Relaxed structures from a DFT study of the gas-phase reaction Al(CH3)3 + Si(OH)(OSiH3)3 → Al(OSi(OSiH3)3)(CH3)2 + CH4; second reactant: a molecular model of a lone silanol, surface modeled: silica

They can include metastable forms and fragments. Learned potentials proposed many of the starting structures.

The reactants' complex (1 Al, 3 C, 19 H, 4 O and 4 Si atoms, singlet), relaxed in ωB97X-D3(BJ):
31
pbc="F F F"
Al 1.664 0.032 1.422
C 1.142 1.694 2.345
H 1.708 1.805 3.287
H 0.074 1.717 2.626
H 1.349 2.599 1.748
C 0.625 -1.588 1.86
H 0.842 -2.432 1.182
H 0.857 -1.939 2.881
H -0.465 -1.407 1.843
C 3.568 -0.179 0.94
H 4.183 -0.364 1.838
H 3.752 -1.033 0.261
H 3.994 0.723 0.463
O 1.002 0.345 -0.464
H 1.723 0.386 -1.104
Si -0.544 0.077 -1.034
O -1.538 0.688 0.064
Si -2.09 2.163 0.568
H -3.299 2.497 -0.225
H -1.051 3.195 0.344
H -2.44 2.06 2.001
O -0.807 -1.49 -1.251
Si -1.684 -2.77 -0.682
H -2.588 -3.204 -1.777
H -0.758 -3.871 -0.337
H -2.487 -2.36 0.492
O -0.61 0.84 -2.459
Si -1.366 0.519 -3.894
H -1.492 1.798 -4.63
H -2.709 -0.056 -3.631
H -0.555 -0.444 -4.678
